Relaxed structures from a DFT study of Si (Fd-3m); in biaxial tension in (100)

They can include metastable forms, forms that only their symmetry keeps from distorting, and reference structures, such as a clean host or a free molecule. Many lattices were held, and may come from another functional.

The crystal (Si), relaxed in r2SCAN with its biaxial tensile strain held at 0.8% and its other strains free:
{"group": "I4_1/amd", "origin": 2, "cell": {"a": 3.877, "c": 5.408}, "sites": [["Si", "4a", 0, 0.25, 0.875]]}

The crystal (Si), relaxed in r2SCAN with its biaxial tensile strain held at 2% and its other strains free:
{"group": "I4_1/amd", "origin": 2, "cell": {"a": 3.924, "c": 5.36}, "sites": [["Si", "4a", 0, 0.25, 0.875]]}

The crystal (Si), relaxed in r2SCAN with its biaxial tensile strain held at 4% and its other strains free:
{"group": "I4_1/amd", "origin": 2, "cell": {"a": 4.001, "c": 5.279}, "sites": [["Si", "4a", 0, 0.25, 0.875]]}

The crystal (Si), relaxed in r2SCAN with its biaxial tensile strain held at 6% and its other strains free:
{"group": "I4_1/amd", "origin": 2, "cell": {"a": 4.077, "c": 5.197}, "sites": [["Si", "4a", 0, 0.25, 0.875]]}

The crystal (Si), relaxed in r2SCAN with its biaxial tensile strain held at 8% and its other strains free:
{"group": "I4_1/amd", "origin": 2, "cell": {"a": 4.154, "c": 5.105}, "sites": [["Si", "4a", 0, 0.25, 0.875]]}

The crystal (Si), relaxed in r2SCAN with its biaxial tensile strain held at 10% and its other strains free:
{"group": "I4_1/amd", "origin": 2, "cell": {"a": 4.231, "c": 5.002}, "sites": [["Si", "4a", 0, 0.25, 0.875]]}

The crystal (Si), relaxed in r2SCAN with its biaxial tensile strain held at 12% and its other strains free:
{"group": "I4_1/amd", "origin": 2, "cell": {"a": 4.308, "c": 4.882}, "sites": [["Si", "4a", 0, 0.25, 0.875]]}

The crystal (Si), relaxed in r2SCAN with its biaxial tensile strain held at 14% and its other strains free:
{"group": "I4_1/amd", "origin": 2, "cell": {"a": 4.385, "c": 4.754}, "sites": [["Si", "4a", 0, 0.25, 0.875]]}

The crystal (Si), relaxed in r2SCAN with its biaxial tensile strain held at 16% and its other strains free:
{"group": "I4_1/amd", "origin": 2, "cell": {"a": 4.462, "c": 4.588}, "sites": [["Si", "4a", 0, 0.25, 0.875]]}

The crystal (Si), relaxed in r2SCAN with its biaxial tensile strain held at 20% and its other strains free:
{"group": "I4_1/amd", "origin": 2, "cell": {"a": 4.616, "c": 3.913}, "sites": [["Si", "4a", 0, 0.25, 0.875]]}

The crystal (Si), relaxed in r2SCAN with its biaxial tensile strain held at 19.5% and its other strains free:
{"group": "I4_1/amd", "origin": 2, "cell": {"a": 4.597, "c": 4.151}, "sites": [["Si", "4a", 0, 0.25, 0.875]]}

The crystal (Si), relaxed in r2SCAN with its biaxial tensile strain held at 18.52% and its other strains free:
{"group": "I4_1/amd", "origin": 2, "cell": {"a": 4.559, "c": 4.301}, "sites": [["Si", "4a", 0, 0.25, 0.875]]}

The crystal (Si), relaxed in r2SCAN with its biaxial tensile strain held at 19% and its other strains free:
{"group": "I4_1/amd", "origin": 2, "cell": {"a": 4.578, "c": 4.237}, "sites": [["Si", "4a", 0, 0.25, 0.875]]}

The crystal (Si), relaxed in r2SCAN with its biaxial tensile strain held at 18% and its other strains free:
{"group": "I4_1/amd", "origin": 2, "cell": {"a": 4.539, "c": 4.373}, "sites": [["Si", "4a", 0, 0.25, 0.875]]}

The crystal (Si), relaxed in PBEsol with its biaxial tensile strain held at 0.8% and its other strains free:
{"group": "I4_1/amd", "origin": 2, "cell": {"a": 3.874, "c": 5.401}, "sites": [["Si", "4a", 0, 0.25, 0.875]]}

The crystal (Si), relaxed in PBEsol with its biaxial tensile strain held at 2% and its other strains free:
{"group": "I4_1/amd", "origin": 2, "cell": {"a": 3.921, "c": 5.349}, "sites": [["Si", "4a", 0, 0.25, 0.875]]}

The crystal (Si), relaxed in PBEsol with its biaxial tensile strain held at 4% and its other strains free:
{"group": "I4_1/amd", "origin": 2, "cell": {"a": 3.997, "c": 5.256}, "sites": [["Si", "4a", 0, 0.25, 0.875]]}

The crystal (Si), relaxed in PBEsol with its biaxial tensile strain held at 6% and its other strains free:
{"group": "I4_1/amd", "origin": 2, "cell": {"a": 4.074, "c": 5.153}, "sites": [["Si", "4a", 0, 0.25, 0.875]]}

The crystal (Si), relaxed in PBEsol with its biaxial tensile strain held at 8% and its other strains free:
{"group": "I4_1/amd", "origin": 2, "cell": {"a": 4.151, "c": 5.032}, "sites": [["Si", "4a", 0, 0.25, 0.875]]}

The crystal (Si), relaxed in PBEsol with its biaxial tensile strain held at 10% and its other strains free:
{"group": "I4_1/amd", "origin": 2, "cell": {"a": 4.228, "c": 4.892}, "sites": [["Si", "4a", 0, 0.25, 0.875]]}

The crystal (Si), relaxed in PBEsol with its biaxial tensile strain held at 12% and its other strains free:
{"group": "I4_1/amd", "origin": 2, "cell": {"a": 4.305, "c": 4.722}, "sites": [["Si", "4a", 0, 0.25, 0.875]]}

The crystal (Si), relaxed in PBEsol with its biaxial tensile strain held at 16% and its other strains free:
{"group": "I4_1/amd", "origin": 2, "cell": {"a": 4.459, "c": 4.156}, "sites": [["Si", "4a", 0, 0.25, 0.875]]}

The crystal (Si), relaxed in PBEsol with its biaxial tensile strain held at 14% and its other strains free:
{"group": "I4_1/amd", "origin": 2, "cell": {"a": 4.382, "c": 4.489}, "sites": [["Si", "4a", 0, 0.25, 0.875]]}

The crystal (Si), relaxed in PBEsol with its biaxial tensile strain held at 15.5% and its other strains free:
{"group": "I4_1/amd", "origin": 2, "cell": {"a": 4.439, "c": 4.273}, "sites": [["Si", "4a", 0, 0.25, 0.875]]}

The crystal (Si), relaxed in PBEsol with its biaxial tensile strain held at 14.53% and its other strains free:
{"group": "I4_1/amd", "origin": 2, "cell": {"a": 4.402, "c": 4.419}, "sites": [["Si", "4a", 0, 0.25, 0.875]]}

The crystal (Si), relaxed in PBEsol with its biaxial tensile strain held at 15% and its other strains free:
{"group": "I4_1/amd", "origin": 2, "cell": {"a": 4.42, "c": 4.347}, "sites": [["Si", "4a", 0, 0.25, 0.875]]}

The crystal (Si), relaxed in RPBE with the lattice free:
{"group": "Fd-3m", "origin": 2, "cell": {"a": 5.498}, "sites": [["Si", "8a", 0.125, 0.125, 0.125]]}

The crystal (Si), relaxed in RPBE with its biaxial tensile strain held at 0.8% and its other strains free:
{"group": "I4_1/amd", "origin": 2, "cell": {"a": 3.919, "c": 5.467}, "sites": [["Si", "4a", 0, 0.25, 0.875]]}

The crystal (Si), relaxed in RPBE with its biaxial tensile strain held at 2% and its other strains free:
{"group": "I4_1/amd", "origin": 2, "cell": {"a": 3.965, "c": 5.42}, "sites": [["Si", "4a", 0, 0.25, 0.875]]}

The crystal (Si), relaxed in RPBE with its biaxial tensile strain held at 4% and its other strains free:
{"group": "I4_1/amd", "origin": 2, "cell": {"a": 4.043, "c": 5.343}, "sites": [["Si", "4a", 0, 0.25, 0.875]]}

The crystal (Si), relaxed in RPBE with its biaxial tensile strain held at 6% and its other strains free:
{"group": "I4_1/amd", "origin": 2, "cell": {"a": 4.121, "c": 5.263}, "sites": [["Si", "4a", 0, 0.25, 0.875]]}

The crystal (Si), relaxed in RPBE with its biaxial tensile strain held at 8% and its other strains free:
{"group": "I4_1/amd", "origin": 2, "cell": {"a": 4.198, "c": 5.174}, "sites": [["Si", "4a", 0, 0.25, 0.875]]}

The crystal (Si), relaxed in RPBE with its biaxial tensile strain held at 10% and its other strains free:
{"group": "I4_1/amd", "origin": 2, "cell": {"a": 4.276, "c": 5.075}, "sites": [["Si", "4a", 0, 0.25, 0.875]]}

The crystal (Si), relaxed in RPBE with its biaxial tensile strain held at 12% and its other strains free:
{"group": "I4_1/amd", "origin": 2, "cell": {"a": 4.354, "c": 4.959}, "sites": [["Si", "4a", 0, 0.25, 0.875]]}

The crystal (Si), relaxed in RPBE with its biaxial tensile strain held at 14% and its other strains free:
{"group": "I4_1/amd", "origin": 2, "cell": {"a": 4.432, "c": 4.818}, "sites": [["Si", "4a", 0, 0.25, 0.875]]}

The crystal (Si), relaxed in RPBE with its biaxial tensile strain held at 18% and its other strains free:
{"group": "I4_1/amd", "origin": 2, "cell": {"a": 4.587, "c": 4.329}, "sites": [["Si", "4a", 0, 0.25, 0.875]]}

The crystal (Si), relaxed in RPBE with its biaxial tensile strain held at 16% and its other strains free:
{"group": "I4_1/amd", "origin": 2, "cell": {"a": 4.509, "c": 4.611}, "sites": [["Si", "4a", 0, 0.25, 0.875]]}
